Relaxed point defects in PtBa (P63/mmc)

Each is one defect in a periodic cell, named by the atoms that it adds and removes. Nearby atoms may have rearranged, and its site needn't be the most stable one. Unless it was free, the lattice is the bulk crystal's, which may come from another functional.

One Ba vacancy (Ba23Pt24), relaxed in r2SCAN:
47
Lattice="-10.165 0 0 5.0825 -8.8031 0 0 0 16.3552" pbc="T T T"
Pt -2.45 -4.349 0.015
Pt 2.45 -4.349 0.015
Pt 0 -0.106 0.015
Pt -5.082 0 0.01
Ba 0 -5.83 1.363
Ba -7.657 -1.486 1.363
Ba -2.508 -1.486 1.363
Pt -2.45 -4.349 2.711
Pt 2.45 -4.349 2.711
Pt 0 -0.106 2.711
Pt -5.082 0 2.716
Ba -2.67 -7.261 3.877
Ba 2.67 -7.261 3.877
Ba -5.082 -3.083 3.877
Ba 0 -2.934 4.11
Pt -5.082 0 5.395
Pt -5.082 -8.783 5.451
Pt -7.606 -4.412 5.451
Pt -2.559 -4.412 5.451
Ba 0 -5.91 6.728
Ba -7.588 -1.447 6.728
Ba -2.577 -1.447 6.728
Ba -5.082 -5.869 6.841
Pt -2.538 -4.4 8.176
Pt 2.538 -4.4 8.176
Pt -5.082 0 8.161
Pt 0 -0.004 8.176
Ba -2.53 -7.342 9.541
Ba 2.53 -7.342 9.541
Ba -5.082 -2.921 9.541
Ba 0 -2.934 9.541
Pt -2.538 -4.4 10.905
Pt 2.538 -4.4 10.905
Pt -5.082 0 10.92
Pt 0 -0.004 10.905
Ba -5.082 -5.869 12.24
Ba 0 -5.91 12.353
Ba -7.588 -1.447 12.353
Ba -2.577 -1.447 12.353
Pt -5.082 -8.783 13.63
Pt -7.606 -4.412 13.63
Pt -2.559 -4.412 13.63
Pt -5.082 0 13.686
Ba 0 -2.934 14.971
Ba -2.67 -7.261 15.204
Ba 2.67 -7.261 15.204
Ba -5.082 -3.083 15.204

One Pt vacancy (Ba24Pt23), relaxed in r2SCAN:
47
Lattice="-10.165 0 0 5.0825 -8.8031 0 0 0 16.3552" pbc="T T T"
Pt -2.541 -4.402 0
Pt 2.541 -4.402 0
Pt -5.082 0 0
Ba 0 -5.869 1.344
Ba -5.082 -5.871 1.402
Ba -7.626 -1.466 1.402
Ba -2.539 -1.466 1.402
Pt -7.608 -4.393 2.723
Pt -2.557 -4.393 2.723
Pt -5.082 -0.018 2.723
Pt 0 0 2.781
Ba -2.528 -7.328 4.106
Ba 2.528 -7.328 4.106
Ba -5.082 -2.934 4.107
Ba 0 -2.949 4.106
Pt 0 -8.8 5.451
Pt -2.539 -4.403 5.451
Pt 2.539 -4.403 5.451
Pt 0 0 5.488
Ba -5.082 -5.861 6.822
Ba 0 -5.869 6.822
Ba -7.617 -1.471 6.822
Ba -2.548 -1.471 6.822
Pt -2.541 -4.402 8.178
Pt 2.541 -4.402 8.178
Pt -5.082 0 8.178
Pt 0 0 8.178
Ba -2.535 -7.332 9.533
Ba 2.535 -7.332 9.533
Ba -5.082 -2.934 9.533
Ba 0 -2.942 9.533
Pt -7.621 -4.4 10.905
Pt -2.544 -4.4 10.905
Pt -5.082 -0.003 10.905
Pt 0 0 10.868
Ba -5.082 -5.854 12.249
Ba 0 -5.869 12.248
Ba -7.611 -1.475 12.249
Ba -2.554 -1.475 12.249
Pt 0 -8.785 13.633
Pt -2.526 -4.41 13.633
Pt 2.526 -4.41 13.633
Pt 0 0 13.574
Ba -2.543 -7.337 14.953
Ba 2.543 -7.337 14.953
Ba -5.082 -2.934 15.011
Ba 0 -2.932 14.953
